Relaxed structures from a DFT study of H2O adsorbed on bare TiN(111), ending in Ti

They can include metastable forms and reference structures, such as a clean host or a free molecule. Learned potentials proposed many of the starting structures, and made any amorphous part.

A slab (H2N36O13Ti48, net moment 9.3 μB), relaxed in r2SCAN+rVV10 with the first 48 atoms held:
99
Lattice="10.3475 0 0 -5.1737 8.9612 0 0 0 25" pbc="T T F"
O 1.725 0 5
O 6.898 0 5
O -0.862 1.494 5
O 4.311 1.494 5
O 1.725 2.987 5
O 6.898 2.987 5
O -0.862 4.481 5
O 4.311 4.481 5
O -3.449 5.974 5
O 1.725 5.974 5
O -0.862 7.468 5
O 4.311 7.468 5
Ti 3.449 0 5.95
Ti 8.623 0 5.95
Ti 0.862 1.494 5.95
Ti 6.036 1.494 5.95
Ti -1.725 2.987 5.95
Ti 3.449 2.987 5.95
Ti 0.862 4.481 5.95
Ti 6.036 4.481 5.95
Ti -1.725 5.974 5.95
Ti 3.449 5.974 5.95
Ti -4.311 7.468 5.95
Ti 0.862 7.468 5.95
N 0 0 7.17
N 5.174 0 7.17
N 2.587 1.494 7.17
N 7.761 1.494 7.17
N 0 2.987 7.17
N 5.174 2.987 7.17
N -2.587 4.481 7.17
N 2.587 4.481 7.17
N 0 5.974 7.17
N 5.174 5.974 7.17
N -2.587 7.468 7.17
N 2.587 7.468 7.17
Ti 1.725 0 8.389
Ti 6.898 0 8.389
Ti -0.862 1.494 8.389
Ti 4.311 1.494 8.389
Ti 1.725 2.987 8.389
Ti 6.898 2.987 8.389
Ti -0.862 4.481 8.389
Ti 4.311 4.481 8.389
Ti -3.449 5.974 8.389
Ti 1.725 5.974 8.389
Ti -0.862 7.468 8.389
Ti 4.311 7.468 8.389
N 3.449 0.001 9.631
N 8.628 0.002 9.63
N 0.864 1.495 9.63
N 6.037 1.497 9.627
N -1.723 2.991 9.628
N 3.451 2.99 9.628
N 0.865 4.484 9.627
N 6.038 4.485 9.63
N -1.725 5.98 9.631
N 3.453 5.979 9.63
N -4.309 7.471 9.633
N 0.864 7.471 9.628
Ti 5.175 -0.001 10.866
Ti 2.59 1.498 10.866
Ti 7.762 1.497 10.865
Ti -0.001 2.988 10.863
Ti 5.173 2.987 10.863
Ti -2.585 4.479 10.864
Ti 2.587 4.479 10.863
Ti 0.002 5.978 10.867
Ti 5.179 5.983 10.879
Ti -2.593 7.468 10.88
Ti 2.583 7.468 10.862
Ti -5.17 8.955 10.878
N 1.724 -0.001 12.096
N 6.898 0.004 12.08
N -0.857 1.497 12.079
N 4.316 1.5 12.081
N 1.728 2.995 12.08
N 6.902 2.991 12.08
N -0.86 4.483 12.081
N 4.313 4.485 12.079
N -3.447 5.983 12.097
N 1.726 5.979 12.079
N -0.862 7.475 12.085
N 4.319 7.474 12.095
Ti 3.459 0.022 13.208
Ti 8.618 0.016 13.197
Ti 0.871 1.513 13.198
Ti 6.045 1.505 13.21
Ti -1.716 2.99 13.212
Ti 3.456 2.999 13.212
Ti 0.868 4.493 13.209
Ti 6.038 4.483 13.198
Ti -1.707 5.976 13.206
Ti 3.449 5.981 13.195
Ti 0.865 7.475 13.214
Ti -4.309 7.474 13.298
O -4.27 7.466 15.492
H 5.513 6.716 15.748
H -4.725 8.27 15.792

A slab (H2N36O13Ti48, net moment 7.4 μB), relaxed in r2SCAN+rVV10 with the first 48 atoms held:
99
Lattice="10.3475 0 0 -5.1737 8.9612 0 0 0 25" pbc="T T F"
O 1.725 0 5
O 6.898 0 5
O -0.862 1.494 5
O 4.311 1.494 5
O 1.725 2.987 5
O 6.898 2.987 5
O -0.862 4.481 5
O 4.311 4.481 5
O -3.449 5.974 5
O 1.725 5.974 5
O -0.862 7.468 5
O 4.311 7.468 5
Ti 3.449 0 5.95
Ti 8.623 0 5.95
Ti 0.862 1.494 5.95
Ti 6.036 1.494 5.95
Ti -1.725 2.987 5.95
Ti 3.449 2.987 5.95
Ti 0.862 4.481 5.95
Ti 6.036 4.481 5.95
Ti -1.725 5.974 5.95
Ti 3.449 5.974 5.95
Ti -4.311 7.468 5.95
Ti 0.862 7.468 5.95
N 0 0 7.17
N 5.174 0 7.17
N 2.587 1.494 7.17
N 7.761 1.494 7.17
N 0 2.987 7.17
N 5.174 2.987 7.17
N -2.587 4.481 7.17
N 2.587 4.481 7.17
N 0 5.974 7.17
N 5.174 5.974 7.17
N -2.587 7.468 7.17
N 2.587 7.468 7.17
Ti 1.725 0 8.389
Ti 6.898 0 8.389
Ti -0.862 1.494 8.389
Ti 4.311 1.494 8.389
Ti 1.725 2.987 8.389
Ti 6.898 2.987 8.389
Ti -0.862 4.481 8.389
Ti 4.311 4.481 8.389
Ti -3.449 5.974 8.389
Ti 1.725 5.974 8.389
Ti -0.862 7.468 8.389
Ti 4.311 7.468 8.389
N 3.448 0.003 9.632
N 8.625 0.003 9.632
N 0.867 1.501 9.631
N 6.04 1.494 9.629
N -1.722 2.987 9.632
N 3.455 2.992 9.628
N 0.864 4.488 9.628
N 6.04 4.481 9.632
N -1.726 5.978 9.629
N 3.453 5.981 9.627
N -4.31 7.471 9.632
N 0.861 7.471 9.632
Ti 0.004 0.007 10.855
Ti 5.17 0.001 10.866
Ti 2.59 1.506 10.864
Ti 7.764 1.487 10.873
Ti 0.009 2.996 10.865
Ti 5.181 2.982 10.87
Ti -2.584 4.477 10.866
Ti 2.59 4.486 10.864
Ti -0.008 5.978 10.87
Ti 5.187 5.972 10.868
Ti -2.594 7.467 10.874
Ti 2.579 7.478 10.868
N 4.313 7.47 12.04
N 1.723 0.003 12.09
N -0.859 1.494 12.09
N 4.319 1.497 12.098
N 1.744 3.021 12.067
N 6.905 2.983 12.085
N -0.863 4.489 12.098
N 4.322 4.484 12.077
N 1.722 5.985 12.077
N 6.892 5.982 12.095
N -0.869 7.472 12.085
N 1.734 8.959 12.095
Ti 3.446 0.004 13.208
Ti 0.874 1.514 13.177
Ti 6.066 1.481 13.212
Ti -1.72 2.986 13.208
Ti 3.455 3.012 13.203
Ti 0.881 4.499 13.203
Ti 6.057 4.477 13.2
Ti -1.75 5.994 13.212
Ti 3.449 5.975 13.227
Ti 0.849 7.484 13.2
Ti 5.98 7.497 13.274
Ti 3.502 8.928 13.274
H 0.123 0.214 14.203
O 4.208 7.29 14.568
H 4.21 7.294 15.53

A slab (H2N36O13Ti48, net moment 7 μB), relaxed in rev-vdW-DF2 with the first 48 atoms held:
99
Lattice="10.362 0 0 -5.181 8.9737 0 0 0 25.035" pbc="T T F"
O 1.727 0 5.007
O 6.908 0 5.007
O -0.863 1.496 5.007
O 4.317 1.496 5.007
O 1.727 2.991 5.007
O 6.908 2.991 5.007
O -0.863 4.487 5.007
O 4.317 4.487 5.007
O -3.454 5.982 5.007
O 1.727 5.982 5.007
O -0.863 7.479 5.007
O 4.317 7.479 5.007
Ti 3.454 0 5.958
Ti 8.635 0 5.958
Ti 0.863 1.496 5.958
Ti 6.045 1.496 5.958
Ti -1.727 2.991 5.958
Ti 3.454 2.991 5.958
Ti 0.863 4.487 5.958
Ti 6.045 4.487 5.958
Ti -1.727 5.982 5.958
Ti 3.454 5.982 5.958
Ti -4.317 7.479 5.958
Ti 0.863 7.479 5.958
N 0 0 7.18
N 5.181 0 7.18
N 2.591 1.496 7.18
N 7.772 1.496 7.18
N 0 2.991 7.18
N 5.181 2.991 7.18
N -2.591 4.487 7.18
N 2.591 4.487 7.18
N 0 5.982 7.18
N 5.181 5.982 7.18
N -2.591 7.479 7.18
N 2.591 7.479 7.18
Ti 1.727 0 8.401
Ti 6.908 0 8.401
Ti -0.863 1.496 8.401
Ti 4.317 1.496 8.401
Ti 1.727 2.991 8.401
Ti 6.908 2.991 8.401
Ti -0.863 4.487 8.401
Ti 4.317 4.487 8.401
Ti -3.454 5.982 8.401
Ti 1.727 5.982 8.401
Ti -0.863 7.479 8.401
Ti 4.317 7.479 8.401
N 3.454 0.001 9.642
N 8.64 0.003 9.641
N 0.864 1.497 9.641
N 6.045 1.498 9.638
N -1.726 2.995 9.639
N 3.455 2.994 9.639
N 0.865 4.491 9.638
N 6.045 4.492 9.641
N -1.727 5.988 9.642
N 3.459 5.986 9.641
N -4.315 7.481 9.644
N 0.865 7.481 9.639
Ti 5.183 -0.001 10.879
Ti 2.592 1.499 10.877
Ti 7.772 1.499 10.876
Ti -0.001 2.994 10.876
Ti 5.18 2.991 10.876
Ti -2.59 4.486 10.877
Ti 2.59 4.486 10.876
Ti 0.002 5.986 10.878
Ti 5.186 5.991 10.892
Ti -2.595 7.479 10.893
Ti 2.589 7.479 10.875
Ti -5.177 8.969 10.892
N 1.727 0 12.123
N 6.907 0.005 12.106
N -0.861 1.5 12.104
N 4.32 1.5 12.106
N 1.731 2.999 12.105
N 6.912 2.993 12.105
N -0.861 4.49 12.107
N 4.32 4.491 12.104
N -3.453 5.991 12.124
N 1.726 5.986 12.106
N -0.863 7.483 12.11
N 4.326 7.483 12.123
Ti 3.467 0.019 13.212
Ti 8.63 0.015 13.203
Ti 0.867 1.516 13.204
Ti 6.05 1.504 13.216
Ti -1.722 2.997 13.217
Ti 3.459 3.002 13.218
Ti 0.869 4.496 13.215
Ti 6.047 4.484 13.205
Ti -1.713 5.981 13.211
Ti 3.451 5.985 13.203
Ti 0.868 7.486 13.217
Ti -4.313 7.485 13.298
O -4.297 7.496 15.493
H 5.521 6.722 15.765
H 5.561 8.3 15.755

A slab (H2N36O13Ti48, net moment 6.6 μB), relaxed in vdW-DF2 with the first 48 atoms held:
99
Lattice="10.6041 0 0 -5.3021 9.1834 0 0 0 25.62" pbc="T T F"
O 1.768 0 5.124
O 7.069 0 5.124
O -0.883 1.531 5.124
O 4.418 1.531 5.124
O 1.768 3.061 5.124
O 7.069 3.061 5.124
O -0.883 4.592 5.124
O 4.418 4.592 5.124
O -3.535 6.122 5.124
O 1.768 6.122 5.124
O -0.883 7.653 5.124
O 4.418 7.653 5.124
Ti 3.534 0 6.098
Ti 8.837 0 6.098
Ti 0.883 1.531 6.098
Ti 6.186 1.531 6.098
Ti -1.768 3.061 6.098
Ti 3.534 3.061 6.098
Ti 0.883 4.592 6.098
Ti 6.186 4.592 6.098
Ti -1.768 6.122 6.098
Ti 3.534 6.122 6.098
Ti -4.418 7.653 6.098
Ti 0.883 7.653 6.098
N 0 0 7.348
N 5.302 0 7.348
N 2.651 1.531 7.348
N 7.953 1.531 7.348
N 0 3.061 7.348
N 5.302 3.061 7.348
N -2.651 4.592 7.348
N 2.651 4.592 7.348
N 0 6.122 7.348
N 5.302 6.122 7.348
N -2.651 7.653 7.348
N 2.651 7.653 7.348
Ti 1.768 0 8.597
Ti 7.069 0 8.597
Ti -0.883 1.531 8.597
Ti 4.418 1.531 8.597
Ti 1.768 3.061 8.597
Ti 7.069 3.061 8.597
Ti -0.883 4.592 8.597
Ti 4.418 4.592 8.597
Ti -3.535 6.122 8.597
Ti 1.768 6.122 8.597
Ti -0.883 7.653 8.597
Ti 4.418 7.653 8.597
N 3.534 0 9.864
N 8.841 0.002 9.863
N 0.884 1.531 9.863
N 6.186 1.533 9.86
N -1.766 3.064 9.861
N 3.536 3.064 9.861
N 0.885 4.595 9.859
N 6.186 4.597 9.863
N -1.768 6.127 9.864
N 3.539 6.126 9.863
N -4.416 7.655 9.867
N 0.885 7.655 9.861
Ti 2.653 1.535 11.126
Ti 7.953 1.533 11.127
Ti -0.002 3.062 11.127
Ti 5.3 3.061 11.127
Ti -2.65 4.589 11.127
Ti 2.651 4.59 11.127
Ti 0.002 6.125 11.129
Ti 5.308 6.133 11.147
Ti -2.658 7.653 11.148
Ti 2.647 7.653 11.125
Ti -5.297 9.175 11.147
Ti 0.002 9.182 11.13
N 7.068 0.003 12.387
N -0.881 1.533 12.386
N 4.421 1.535 12.387
N 1.771 3.067 12.387
N 7.072 3.062 12.387
N -0.881 4.594 12.388
N 4.421 4.595 12.386
N -3.534 6.13 12.406
N 1.766 6.125 12.387
N -0.884 7.656 12.391
N 4.426 7.657 12.407
N -3.535 9.182 12.406
Ti 3.548 0.02 13.518
Ti 8.829 0.015 13.51
Ti 6.19 1.539 13.523
Ti 0.888 1.55 13.512
Ti -1.762 3.065 13.527
Ti 3.54 3.071 13.528
Ti 0.889 4.6 13.523
Ti 6.189 4.587 13.512
Ti -1.753 6.118 13.517
Ti 3.529 6.123 13.511
Ti 0.886 7.66 13.526
Ti -4.415 7.659 13.624
O -4.401 7.666 15.876
H 5.716 6.881 16.201
H 5.717 8.453 16.197

A slab (H2N36O13Ti48, net moment 7.9 μB), relaxed in RPBE with the first 48 atoms held:
99
Lattice="10.4686 0 0 -5.2343 9.066 0 0 0 25.2925" pbc="T T F"
O 1.745 0 5.059
O 6.979 0 5.059
O -0.872 1.512 5.059
O 4.361 1.512 5.059
O 1.745 3.022 5.059
O 6.979 3.022 5.059
O -0.872 4.533 5.059
O 4.361 4.533 5.059
O -3.489 6.044 5.059
O 1.745 6.044 5.059
O -0.872 7.555 5.059
O 4.361 7.555 5.059
Ti 3.489 0 6.02
Ti 8.724 0 6.02
Ti 0.872 1.512 6.02
Ti 6.107 1.512 6.02
Ti -1.745 3.022 6.02
Ti 3.489 3.022 6.02
Ti 0.872 4.533 6.02
Ti 6.107 4.533 6.02
Ti -1.745 6.044 6.02
Ti 3.489 6.044 6.02
Ti -4.361 7.555 6.02
Ti 0.872 7.555 6.02
N 0 0 7.254
N 5.234 0 7.254
N 2.617 1.512 7.254
N 7.852 1.512 7.254
N 0 3.022 7.254
N 5.234 3.022 7.254
N -2.617 4.533 7.254
N 2.617 4.533 7.254
N 0 6.044 7.254
N 5.234 6.044 7.254
N -2.617 7.555 7.254
N 2.617 7.555 7.254
Ti 1.745 0 8.487
Ti 6.979 0 8.487
Ti -0.872 1.512 8.487
Ti 4.361 1.512 8.487
Ti 1.745 3.022 8.487
Ti 6.979 3.022 8.487
Ti -0.872 4.533 8.487
Ti 4.361 4.533 8.487
Ti -3.489 6.044 8.487
Ti 1.745 6.044 8.487
Ti -0.872 7.555 8.487
Ti 4.361 7.555 8.487
N 3.489 0.001 9.742
N 8.729 0.003 9.74
N 0.874 1.512 9.741
N 6.108 1.514 9.738
N -1.743 3.026 9.739
N 3.491 3.025 9.739
N 0.874 4.537 9.737
N 6.108 4.538 9.741
N -1.745 6.05 9.742
N 3.494 6.048 9.741
N -4.359 7.559 9.745
N 0.874 7.558 9.739
Ti 5.236 -0.001 10.992
Ti 2.619 1.515 10.99
Ti 7.852 1.514 10.989
Ti -0.001 3.023 10.989
Ti 5.234 3.022 10.989
Ti -2.616 4.532 10.99
Ti 2.617 4.532 10.989
Ti 0.002 6.047 10.991
Ti 5.24 6.053 11.005
Ti -2.623 7.556 11.009
Ti 2.614 7.555 10.987
Ti -5.23 9.06 11.006
N 6.978 0.005 12.229
N -0.869 1.515 12.228
N 4.365 1.517 12.23
N 1.749 3.029 12.23
N 6.983 3.024 12.229
N -0.869 4.535 12.23
N 4.365 4.538 12.228
N 1.745 6.048 12.23
N -0.871 7.56 12.235
N 4.37 7.56 12.247
N 1.745 0 12.251
N -3.488 6.053 12.25
Ti 3.504 0.02 13.346
Ti 8.719 0.015 13.335
Ti 0.877 1.532 13.339
Ti 6.113 1.521 13.349
Ti 0.879 4.543 13.348
Ti 6.11 4.53 13.338
Ti -1.729 6.042 13.345
Ti 3.487 6.048 13.336
Ti -1.738 3.027 13.351
Ti 3.497 3.035 13.352
Ti -4.359 7.562 13.437
Ti 0.877 7.564 13.351
O -4.347 7.557 15.716
H 5.606 6.754 15.94
H 5.542 8.312 15.95

A slab (H2N36O13Ti48, net moment 3.8 μB), relaxed in rev-vdW-DF2 with the first 48 atoms held:
99
Lattice="10.362 0 0 -5.181 8.9737 0 0 0 25.035" pbc="T T F"
O 1.727 0 5.007
O 6.908 0 5.007
O -0.863 1.496 5.007
O 4.317 1.496 5.007
O 1.727 2.991 5.007
O 6.908 2.991 5.007
O -0.863 4.487 5.007
O 4.317 4.487 5.007
O -3.454 5.982 5.007
O 1.727 5.982 5.007
O -0.863 7.479 5.007
O 4.317 7.479 5.007
Ti 3.454 0 5.958
Ti 8.635 0 5.958
Ti 0.863 1.496 5.958
Ti 6.045 1.496 5.958
Ti -1.727 2.991 5.958
Ti 3.454 2.991 5.958
Ti 0.863 4.487 5.958
Ti 6.045 4.487 5.958
Ti -1.727 5.982 5.958
Ti 3.454 5.982 5.958
Ti -4.317 7.479 5.958
Ti 0.863 7.479 5.958
N 0 0 7.18
N 5.181 0 7.18
N 2.591 1.496 7.18
N 7.772 1.496 7.18
N 0 2.991 7.18
N 5.181 2.991 7.18
N -2.591 4.487 7.18
N 2.591 4.487 7.18
N 0 5.982 7.18
N 5.181 5.982 7.18
N -2.591 7.479 7.18
N 2.591 7.479 7.18
Ti 1.727 0 8.401
Ti 6.908 0 8.401
Ti -0.863 1.496 8.401
Ti 4.317 1.496 8.401
Ti 1.727 2.991 8.401
Ti 6.908 2.991 8.401
Ti -0.863 4.487 8.401
Ti 4.317 4.487 8.401
Ti -3.454 5.982 8.401
Ti 1.727 5.982 8.401
Ti -0.863 7.479 8.401
Ti 4.317 7.479 8.401
N 3.455 0.002 9.639
N 8.636 0.003 9.637
N 0.865 1.499 9.639
N 6.045 1.5 9.64
N -1.725 2.995 9.639
N 3.456 2.996 9.639
N 0.866 4.489 9.64
N 6.045 4.492 9.643
N -1.725 5.985 9.638
N 3.458 5.987 9.643
N -4.316 7.478 9.642
N 0.866 7.482 9.64
Ti 5.182 0.002 10.88
Ti 2.589 1.5 10.878
Ti 7.772 1.491 10.877
Ti 0.004 2.991 10.884
Ti 5.186 2.996 10.882
Ti 2.591 4.493 10.879
Ti 7.769 4.486 10.878
Ti -0.002 5.983 10.876
Ti 5.185 5.982 10.885
Ti -2.593 7.479 10.879
Ti 2.59 7.48 10.88
Ti -5.178 8.971 10.869
N 1.74 0.011 12.104
N 6.897 0.007 12.108
N -0.862 1.507 12.105
N 4.321 1.497 12.108
N 1.73 3 12.107
N 6.914 2.989 12.109
N -0.857 4.489 12.109
N 4.316 4.483 12.12
N -3.438 5.98 12.115
N 1.717 5.985 12.107
N -0.856 7.484 12.108
N 4.315 7.485 12.113
Ti 8.644 0.032 13.201
Ti 0.857 1.474 13.213
Ti 6.047 1.518 13.213
Ti -1.739 3.015 13.211
Ti 3.441 2.973 13.204
Ti 0.882 4.492 13.214
Ti 6.042 4.528 13.239
Ti -1.698 5.99 13.202
Ti 3.475 5.987 13.233
Ti 0.886 7.486 13.21
Ti 6.03 7.483 13.231
Ti -1.721 8.972 13.212
H 10.352 0.01 14.229
O 5.16 5.971 14.52
H 5.158 5.976 15.491

A slab (H2N36O13Ti48, net moment 3.3 μB), relaxed in vdW-DF2 with the first 48 atoms held:
99
Lattice="10.6041 0 0 -5.3021 9.1834 0 0 0 25.62" pbc="T T F"
O 1.768 0 5.124
O 7.069 0 5.124
O -0.883 1.531 5.124
O 4.418 1.531 5.124
O 1.768 3.061 5.124
O 7.069 3.061 5.124
O -0.883 4.592 5.124
O 4.418 4.592 5.124
O -3.535 6.122 5.124
O 1.768 6.122 5.124
O -0.883 7.653 5.124
O 4.418 7.653 5.124
Ti 3.534 0 6.098
Ti 8.837 0 6.098
Ti 0.883 1.531 6.098
Ti 6.186 1.531 6.098
Ti -1.768 3.061 6.098
Ti 3.534 3.061 6.098
Ti 0.883 4.592 6.098
Ti 6.186 4.592 6.098
Ti -1.768 6.122 6.098
Ti 3.534 6.122 6.098
Ti -4.418 7.653 6.098
Ti 0.883 7.653 6.098
N 0 0 7.348
N 5.302 0 7.348
N 2.651 1.531 7.348
N 7.953 1.531 7.348
N 0 3.061 7.348
N 5.302 3.061 7.348
N -2.651 4.592 7.348
N 2.651 4.592 7.348
N 0 6.122 7.348
N 5.302 6.122 7.348
N -2.651 7.653 7.348
N 2.651 7.653 7.348
Ti 1.768 0 8.597
Ti 7.069 0 8.597
Ti -0.883 1.531 8.597
Ti 4.418 1.531 8.597
Ti 1.768 3.061 8.597
Ti 7.069 3.061 8.597
Ti -0.883 4.592 8.597
Ti 4.418 4.592 8.597
Ti -3.535 6.122 8.597
Ti 1.768 6.122 8.597
Ti -0.883 7.653 8.597
Ti 4.418 7.653 8.597
N 3.536 0.001 9.861
N 8.838 0.002 9.859
N 0.884 1.533 9.861
N 6.186 1.534 9.861
N -1.766 3.065 9.861
N 3.537 3.065 9.86
N 0.886 4.593 9.862
N 6.185 4.597 9.866
N -1.766 6.125 9.86
N 3.539 6.125 9.866
N -4.418 7.652 9.866
N 0.886 7.656 9.861
Ti 5.304 0.002 11.131
Ti 2.647 1.531 11.13
Ti 7.953 1.525 11.129
Ti 0.003 3.06 11.136
Ti 5.306 3.066 11.132
Ti 2.652 4.597 11.129
Ti 7.947 4.593 11.128
Ti 0 6.122 11.128
Ti 5.304 6.12 11.144
Ti -2.656 7.653 11.13
Ti 2.652 7.654 11.13
Ti -5.299 9.179 11.117
N 1.78 0.013 12.386
N 7.058 0.006 12.39
N -0.883 1.542 12.388
N 4.422 1.531 12.389
N 1.77 3.07 12.387
N 7.076 3.055 12.386
N -0.877 4.594 12.39
N 4.417 4.588 12.407
N -3.522 6.117 12.405
N 1.754 6.124 12.385
N -0.875 7.658 12.39
N 4.417 7.657 12.402
Ti 8.84 0.033 13.509
Ti 0.877 1.512 13.523
Ti 6.188 1.554 13.522
Ti 3.519 3.039 13.509
Ti -1.783 3.091 13.518
Ti 0.904 4.595 13.523
Ti -1.737 6.13 13.509
Ti 3.535 6.124 13.547
Ti -4.417 7.67 13.542
Ti 0.911 7.66 13.518
Ti -1.759 9.179 13.52
Ti 6.192 4.613 13.554
H 10.591 0.014 14.52
O 5.278 6.108 14.836
H 5.279 6.112 15.803

A slab (H2N36O13Ti48, net moment 5.1 μB), relaxed in RPBE with the first 48 atoms held:
99
Lattice="10.4686 0 0 -5.2343 9.066 0 0 0 25.2925" pbc="T T F"
O 1.745 0 5.059
O 6.979 0 5.059
O -0.872 1.512 5.059
O 4.361 1.512 5.059
O 1.745 3.022 5.059
O 6.979 3.022 5.059
O -0.872 4.533 5.059
O 4.361 4.533 5.059
O -3.489 6.044 5.059
O 1.745 6.044 5.059
O -0.872 7.555 5.059
O 4.361 7.555 5.059
Ti 3.489 0 6.02
Ti 8.724 0 6.02
Ti 0.872 1.512 6.02
Ti 6.107 1.512 6.02
Ti -1.745 3.022 6.02
Ti 3.489 3.022 6.02
Ti 0.872 4.533 6.02
Ti 6.107 4.533 6.02
Ti -1.745 6.044 6.02
Ti 3.489 6.044 6.02
Ti -4.361 7.555 6.02
Ti 0.872 7.555 6.02
N 0 0 7.254
N 5.234 0 7.254
N 2.617 1.512 7.254
N 7.852 1.512 7.254
N 0 3.022 7.254
N 5.234 3.022 7.254
N -2.617 4.533 7.254
N 2.617 4.533 7.254
N 0 6.044 7.254
N 5.234 6.044 7.254
N -2.617 7.555 7.254
N 2.617 7.555 7.254
Ti 1.745 0 8.487
Ti 6.979 0 8.487
Ti -0.872 1.512 8.487
Ti 4.361 1.512 8.487
Ti 1.745 3.022 8.487
Ti 6.979 3.022 8.487
Ti -0.872 4.533 8.487
Ti 4.361 4.533 8.487
Ti -3.489 6.044 8.487
Ti 1.745 6.044 8.487
Ti -0.872 7.555 8.487
Ti 4.361 7.555 8.487
N 3.491 0.002 9.74
N 8.725 0.003 9.737
N 0.874 1.514 9.739
N 6.107 1.515 9.74
N -1.743 3.026 9.739
N 3.492 3.026 9.739
N 0.875 4.535 9.74
N 6.107 4.538 9.744
N -1.742 6.047 9.738
N 3.494 6.048 9.743
N -4.36 7.556 9.743
N 0.875 7.559 9.74
Ti 5.237 0.002 10.994
Ti 2.614 1.514 10.992
Ti 7.851 1.508 10.99
Ti 0.005 3.022 10.997
Ti 5.24 3.028 10.995
Ti 2.618 4.539 10.992
Ti 7.848 4.533 10.991
Ti 0 6.045 10.991
Ti 5.239 6.044 10.999
Ti -2.621 7.557 10.994
Ti 2.617 7.557 10.993
Ti -5.231 9.063 10.981
N 1.758 0.013 12.228
N 6.968 0.008 12.231
N -0.871 1.524 12.228
N 4.366 1.512 12.232
N 1.748 3.033 12.229
N 6.987 3.021 12.231
N -0.865 4.537 12.232
N 4.361 4.531 12.249
N -3.473 6.042 12.246
N 1.735 6.047 12.23
N -0.863 7.562 12.233
N 4.36 7.563 12.244
Ti 8.732 0.037 13.333
Ti 0.866 1.49 13.346
Ti 6.112 1.534 13.348
Ti -1.755 3.048 13.346
Ti 3.474 3.002 13.337
Ti 0.891 4.538 13.349
Ti -1.711 6.054 13.339
Ti 0.897 7.565 13.346
Ti -1.737 9.065 13.349
Ti 6.108 4.567 13.369
Ti 3.504 6.048 13.364
Ti 6.096 7.569 13.363
H -0.009 0.017 14.371
O 5.219 6.033 14.672
H 5.217 6.033 15.64
